Relaxed crystal structures

HfV4O12 (R3c), relaxed in HSE06:
{"group": "R3c", "cell": {"a": 9.147, "c": 23.208}, "sites": [["Hf", "6a", 0, 0, 0.1378], ["V", "6a", 0, 0, 0.3658], ["V", "18b", 0.2832, 0.0149, 0.2516], ["O", "18b", 0.1654, -0.0245, 0.1934], ["O", "18b", 0.2027, 0.1827, 0.0946], ["O", "18b", 0.1889, 0.045, 0.3072], ["O", "18b", 0.0473, -0.1346, 0.4016]]}

HfV4O12 (R-3), relaxed in HSE06:
{"group": "R-3", "cell": {"a": 9.113, "c": 23.068}, "sites": [["Hf", "6c", 0, 0, 0.1384], ["V", "6c", 0, 0, 0.3664], ["V", "18f", 0.2727, -0.0072, 0.2529], ["O", "18f", 0.1522, -0.0505, 0.1939], ["O", "18f", 0.2076, 0.1609, 0.0905], ["O", "18f", 0.1735, 0.0124, 0.3091], ["O", "18f", 0.0195, -0.155, 0.4017]]}

HfV4O12 (R-3), relaxed in r2SCAN:
{"group": "R-3", "cell": {"a": 9.109, "c": 22.994}, "sites": [["Hf", "6c", 0, 0, 0.1378], ["V", "6c", 0, 0, 0.3664], ["V", "18f", 0.272, -0.008, 0.2526], ["O", "18f", 0.1483, -0.0551, 0.1934], ["O", "18f", 0.2106, 0.1555, 0.0901], ["O", "18f", 0.1694, 0.0047, 0.3106], ["O", "18f", 0.012, -0.1605, 0.4037]]}

HfV6O17 (C2), relaxed in HSE06:
{"group": "C2", "cell": {"a": 20.636, "b": 5.619, "c": 6.907, "beta": 104.02}, "sites": [["Hf", "2a", 0, 0.009, 0], ["V", "4c", 0.0573, 0.5096, 0.3485], ["V", "4c", 0.2211, 0.4287, 0.6445], ["V", "4c", 0.1657, 0.9879, 0.919], ["O", "2b", 0, 0.5108, 0.5], ["O", "4c", 0.0427, 0.2677, 0.2048], ["O", "4c", 0.0439, 0.7489, 0.204], ["O", "4c", 0.1375, 0.5118, 0.4832], ["O", "4c", 0.082, -0.0045, 0.8837], ["O", "4c", 0.248, 0.2519, 0.5026], ["O", "4c", 0.1893, 0.2403, 0.7945], ["O", "4c", 0.1873, 0.7497, 0.8258], ["O", "4c", 0.2028, 0.0003, 0.1723]]}

HfV4O12 (P21), relaxed in HSE06:
{"group": "P2_1", "cell": {"a": 9.246, "b": 5.611, "c": 12.317, "beta": 92.92}, "sites": [["Hf", "2a", 0.9008, 0.4949, 0.3135], ["V", "2a", 0.106, 0.4175, 0.0623], ["V", "2a", 0.3304, 1.0054, 0.1838], ["V", "2a", 0.1432, -0.0076, 0.4037], ["V", "2a", 0.7074, 0.0007, 0.1794], ["O", "2a", 0.0149, 0.2033, 0.0065], ["O", "2a", 0.2604, 0.2617, 0.1249], ["O", "2a", 0.2502, 0.7839, 0.1297], ["O", "2a", 0.2962, 0.0066, 0.3233], ["O", "2a", 0.5171, -0.0154, 0.167], ["O", "2a", 0.0207, 0.4796, 0.1748], ["O", "2a", 0.0368, 0.2237, 0.3716], ["O", "2a", 0.0518, 0.7434, 0.3738], ["O", "2a", 0.1907, -0.0008, 0.5375], ["O", "2a", 0.7572, 0.2477, 0.2485], ["O", "2a", 0.7727, 0.7623, 0.2478], ["O", "2a", 0.7734, 1.0079, 0.0569]]}

HfV10O27 (P1), relaxed in HSE06:
{"group": "P1", "cell": {"a": 12.956, "b": 5.384, "c": 13.105, "alpha": 78.68, "beta": 120.11, "gamma": 89.75}, "sites": [["Hf", "1a", -0.085, 0.1842, -0.3828], ["V", "1a", -0.0096, 0.0249, -0.0416], ["V", "1a", 0.0875, -0.1811, 0.3449], ["V", "1a", 0.1953, 0.4483, 0.0914], ["V", "1a", -0.2054, 0.5456, -0.103], ["V", "1a", 0.2708, 0.3062, 0.3921], ["V", "1a", -0.1022, 0.3159, 0.3295], ["V", "1a", -0.2791, 0.7084, -0.3973], ["V", "1a", 0.1216, 0.6488, -0.3293], ["V", "1a", 0.355, 0.6422, -0.0454], ["V", "1a", -0.3462, 0.5956, 0.0522], ["O", "1a", -0.0296, 0.0889, -0.1727], ["O", "1a", 0.0473, -0.1337, 0.2078], ["O", "1a", 0.1127, 0.2044, 0.0387], ["O", "1a", 0.107, -0.2761, 0.0316], ["O", "1a", -0.1179, 0.2525, -0.0505], ["O", "1a", -0.1168, -0.2283, -0.0536], ["O", "1a", 0.1885, 0.0555, 0.3911], ["O", "1a", 0.2107, -0.436, 0.4128], ["O", "1a", -0.0385, 0.0499, 0.3273], ["O", "1a", -0.0189, -0.4492, 0.3411], ["O", "1a", 0.0663, 0.3654, -0.3295], ["O", "1a", 0.0283, -0.1438, -0.322], ["O", "1a", -0.1748, 0.4891, -0.3821], ["O", "1a", -0.2272, -0.003, -0.4029], ["O", "1a", 0.2621, 0.3852, 0.2436], ["O", "1a", -0.2842, 0.6164, -0.2531], ["O", "1a", 0.3008, 0.4707, 0.0491], ["O", "1a", -0.3049, 0.5293, -0.0528], ["O", "1a", 0.2688, 0.611, -0.1908], ["O", "1a", -0.2436, 0.4072, 0.1925], ["O", "1a", 0.4041, 0.2283, 0.4957], ["O", "1a", -0.4047, 0.7142, -0.5129], ["O", "1a", -0.1304, 0.2588, 0.4442], ["O", "1a", 0.1285, 0.7435, -0.4495], ["O", "1a", 0.3442, 0.9292, -0.0434], ["O", "1a", -0.3353, 0.8823, 0.0552], ["O", "1a", 0.5071, 0.5327, 0.0103]]}

HfV10O27 (P1), relaxed in HSE06:
{"group": "P1", "cell": {"a": 13.323, "b": 5.433, "c": 12.484, "alpha": 77.33, "beta": 120.07, "gamma": 89.16}, "sites": [["Hf", "1a", 0.0006, 0.0009, -0.0006], ["V", "1a", -0.0655, 0.1876, -0.3376], ["V", "1a", 0.0655, -0.1621, 0.3358], ["V", "1a", 0.2159, 0.4274, 0.113], ["V", "1a", -0.2151, 0.5718, -0.1122], ["V", "1a", 0.2565, 0.2919, 0.4084], ["V", "1a", -0.1091, 0.3229, 0.3311], ["V", "1a", -0.2573, 0.7184, -0.4082], ["V", "1a", 0.1093, 0.6559, -0.3302], ["V", "1a", 0.3544, 0.6361, -0.048], ["V", "1a", -0.357, 0.5934, 0.046], ["O", "1a", -0.03, 0.1038, -0.1852], ["O", "1a", 0.0303, -0.1145, 0.1847], ["O", "1a", 0.145, 0.1852, 0.0661], ["O", "1a", 0.1138, -0.3166, 0.0418], ["O", "1a", -0.1131, 0.3132, -0.0423], ["O", "1a", -0.1437, -0.1891, -0.0648], ["O", "1a", 0.1726, 0.0367, 0.3866], ["O", "1a", 0.1818, -0.4499, 0.4049], ["O", "1a", -0.0479, 0.0543, 0.3139], ["O", "1a", -0.0367, -0.4348, 0.3256], ["O", "1a", 0.0465, 0.373, -0.3226], ["O", "1a", 0.038, -0.112, -0.3171], ["O", "1a", -0.1751, 0.4445, -0.3988], ["O", "1a", -0.1797, -0.0369, -0.3926], ["O", "1a", 0.2827, 0.3706, 0.2754], ["O", "1a", -0.2832, 0.6333, -0.275], ["O", "1a", 0.3169, 0.4695, 0.0648], ["O", "1a", -0.3151, 0.531, -0.0625], ["O", "1a", 0.2573, 0.5932, -0.1977], ["O", "1a", -0.257, 0.4097, 0.1992], ["O", "1a", 0.3758, 0.2099, 0.5381], ["O", "1a", -0.3767, 0.7932, -0.5381], ["O", "1a", -0.1085, 0.2505, 0.4633], ["O", "1a", 0.1083, 0.7364, -0.4623], ["O", "1a", 0.341, 0.9249, -0.0548], ["O", "1a", -0.3512, 0.8799, 0.0446], ["O", "1a", 0.4998, 0.5294, 0]]}

Hf2V6O19 (I4/m), relaxed in HSE06:
{"group": "I4/m", "cell": {"a": 6.514, "c": 22.428}, "sites": [["Hf", "4e", 0, 0, 0.0857], ["V", "4e", 0, 0, 0.2856], ["V", "8g", 0, 0.5, 0.1544], ["O", "2a", 0, 0, 0], ["O", "4e", 0, 0, 0.2158], ["O", "16i", 0.2992, 0.0303, 0.1088], ["O", "16i", 0.5261, 0.222, 0.1947]]}
